Relaxed point defects in NiAl2S3 (Cmc21)

Each is one defect in a periodic cell, named by the atoms that it adds and removes. Nearby atoms may have rearranged, and its site needn't be the most stable one. Unless it was free, the lattice is the bulk crystal's, which may come from another functional.

One S vacancy (Al24Ni12S35), relaxed in r2SCAN:
71
Lattice="10.9827 0 0 0 0 12.24 -16.474 -9.4392 -6.12" pbc="T T T"
S -5.313 -6.998 -3.867
S -12.801 -7.452 -3.678
S -9.039 -7.533 -3.722
Al -2.237 -5.247 -3.069
Al -3.827 -8.463 -2.982
Al -6.927 -8.317 -2.951
Ni -10.938 -8.359 -2.885
S -9.128 -5.238 -1.098
S -5.32 -5.199 -1.019
S 3.709 -2.077 -0.81
S 0.05 -2.022 -0.789
S 7.366 -2.028 -0.82
S -10.961 -8.564 -0.692
S -7.335 -8.189 -0.662
S -3.613 -8.195 -0.66
S -1.742 -5.2 -0.739
Al -7.23 -4.295 -0.271
Al 9.24 -0.922 -0.115
Al -3.638 -4.134 -0.015
Al -12.585 -7.299 0.144
Al -9.386 -7.221 0.122
Ni -5.471 -7.17 0.088
Ni 5.527 -1.199 0.086
Al 1.841 -1.037 0.06
Ni 0.279 -5.083 0.365
S -7.48 -4.328 1.985
S 9.205 -0.987 2.194
S -5.549 -7.051 2.294
S -3.745 -4.178 2.285
S -0.185 -4.214 2.322
S 2.082 -1.157 2.313
S 5.505 -0.936 2.26
S -9.121 -7.597 2.395
S -12.932 -7.425 2.442
Al -9.359 -5.398 2.742
Al 7.291 -1.995 2.988
Al -7.057 -8.487 3.192
Al -3.995 -8.382 3.191
Ni -11.055 -8.303 3.214
Al -1.914 -5.291 3.218
Al 4.11 -2.421 3.169
Ni -5.777 -4.669 3.252
Ni 0.118 -1.041 3.269
S 1.866 -5.188 5.106
S -3.461 -2.142 5.235
S -5.458 -5.292 5.348
S 0.045 -1.948 5.298
S -11.005 -8.53 5.406
S 3.765 -1.996 5.435
S -3.638 -8.317 5.474
S -7.41 -8.194 5.45
S -1.942 -5.18 5.501
Al -7.261 -4.199 5.992
Al 1.824 -0.921 6.064
Al 9.227 -0.925 6.091
Ni -5.522 -7.39 6.23
Al -12.655 -7.307 6.26
Al -9.423 -7.207 6.27
Ni 0.242 -5.069 6.524
Ni 5.899 -1.808 6.596
Al -4.067 -4.079 6.681
S 3.528 -4.225 8.301
S 8.956 -1.149 8.334
S -0.358 -4.191 8.428
S 1.76 -1.03 8.359
S 5.429 -0.983 8.57
Al 1.517 -5.33 8.761
Ni -4.495 -4.804 8.969
Al -3.915 -2.488 9.013
Al 3.623 -2.104 9.137
Ni -0.17 -1.124 9.438
